Relaxed structures: CdSe/Zn0.1875Cd0.8125Se0.5625Te0.4375 on Zn0.125Cd0.875Se(001)

Each layer is strained to the substrate's lattice, and an alloy is one quasirandom cell.

Bulk Zn0.1875Cd0.8125Se0.5625Te0.4375, strained in its (001) plane (13 Cd, 9 Se, 7 Te and 3 Zn atoms), relaxed in r2SCAN+rVV10:
32
Lattice="8.5659 0 0 0 8.5659 0 0 0 12.8077" pbc="T T T"
Zn 8.533 0.031 0.646
Cd 4.37 0.128 0.744
Cd 0.005 4.256 0.725
Cd 4.253 4.157 0.888
Se 6.591 0.056 2.195
Te 2.032 0.032 2.261
Se 6.471 4.238 2.332
Se 2.072 4.228 2.363
Cd 6.501 6.467 3.778
Cd 6.572 2.105 3.899
Cd 2.107 6.353 3.904
Cd 2.008 2.184 4.028
Te 4.319 2.204 5.551
Te 4.327 6.327 5.561
Se 8.536 2.099 5.688
Te 8.557 6.488 5.709
Zn 0.024 0.136 7.131
Cd 4.234 8.551 7.199
Cd 0.01 4.185 7.322
Cd 4.251 4.251 7.475
Te 6.534 0.046 8.75
Te 2.011 0.142 8.858
Se 6.467 4.244 8.907
Se 2.076 4.146 9.013
Cd 2.006 6.395 10.423
Cd 6.569 6.39 10.409
Zn 2.086 2.193 10.542
Cd 6.434 2.179 10.545
Se 4.158 2.189 11.908
Se 0.086 2.064 12.021
Te 4.298 6.382 12.011
Se 8.556 6.51 12.138

A superlattice of the two layers (44 Cd, 37 Se, 11 Te and 4 Zn atoms), relaxed in r2SCAN:
96
Lattice="8.5659 0 0 0 8.5659 0 0 0 37.7875" pbc="T T T"
Cd 8.562 0.062 0.799
Cd 8.544 4.234 0.806
Cd 4.314 4.292 0.831
Cd 4.29 8.559 0.844
Se 2.14 4.276 2.34
Se 2.131 0.008 2.36
Se 6.44 0.009 2.38
Se 6.436 4.273 2.397
Cd 2.147 2.148 3.912
Cd 6.424 2.135 3.942
Cd 2.133 6.419 3.893
Cd 6.438 6.429 3.918
Se 4.278 6.425 5.442
Se 0.011 2.14 5.468
Se 4.277 2.14 5.47
Se 0.01 6.424 5.464
Cd 0.002 4.283 7.008
Cd 4.282 4.291 7.001
Cd 0.003 8.564 7.011
Cd 4.281 8.557 7.003
Se 2.144 4.282 8.548
Se 6.423 4.282 8.547
Se 2.145 8.564 8.553
Se 6.422 8.564 8.551
Cd 2.144 2.142 10.092
Cd 6.421 2.143 10.096
Cd 2.144 6.421 10.091
Cd 6.419 6.42 10.094
Se 0.002 2.141 11.636
Se 4.279 2.15 11.645
Se 0.002 6.422 11.627
Se 4.279 6.411 11.642
Cd 0.013 4.286 13.174
Cd 4.268 4.281 13.208
Cd 0.002 8.56 13.172
Cd 4.276 8.563 13.169
Se 6.44 4.291 14.715
Se 2.14 8.553 14.72
Se 6.42 8.553 14.702
Se 2.123 4.291 14.764
Cd 6.447 2.135 16.227
Cd 2.113 2.118 16.272
Cd 2.135 6.444 16.31
Cd 6.42 6.425 16.264
Se 8.539 2.031 17.839
Se 4.301 2.173 17.756
Se 4.298 6.385 17.818
Se 8.538 6.533 17.845
Zn 8.486 0 19.23
Cd 4.386 0.022 19.272
Cd 8.549 4.283 19.257
Cd 4.285 4.25 19.391
Te 2.034 0.008 20.769
Se 6.566 0.01 20.772
Se 2.088 4.245 20.847
Se 6.47 4.267 20.877
Cd 6.557 2.108 22.407
Cd 2.106 6.342 22.426
Cd 6.506 6.452 22.362
Cd 2.024 2.188 22.502
Te 4.312 2.203 24.06
Te 4.312 6.321 24.098
Se 8.549 2.093 24.17
Te 0.012 6.484 24.246
Zn 0.028 0.143 25.636
Cd 4.231 8.555 25.71
Cd 0.016 4.165 25.822
Cd 4.251 4.24 25.989
Te 6.538 0.047 27.247
Te 2.008 0.145 27.36
Se 6.474 4.244 27.404
Se 2.074 4.146 27.513
Cd 2.004 6.394 28.916
Cd 6.575 6.391 28.903
Zn 2.084 2.193 29.027
Cd 6.442 2.18 29.035
Se 4.158 2.191 30.377
Se 0.091 2.076 30.51
Te 4.298 6.39 30.493
Se 8.559 6.509 30.633
Zn 8.535 0.04 31.93
Cd 4.36 0.14 32.023
Cd 0.016 4.257 32.036
Cd 4.248 4.155 32.155
Te 2.028 0.056 33.545
Se 6.586 0.085 33.455
Se 6.454 4.225 33.603
Se 2.095 4.221 33.664
Cd 6.466 6.48 34.99
Cd 6.571 2.109 35.19
Cd 2.143 6.368 35.167
Cd 2.007 2.188 35.344
Te 4.352 6.434 36.832
Te 4.329 2.136 36.863
Te 8.53 6.425 36.88
Se 8.522 2.152 36.971
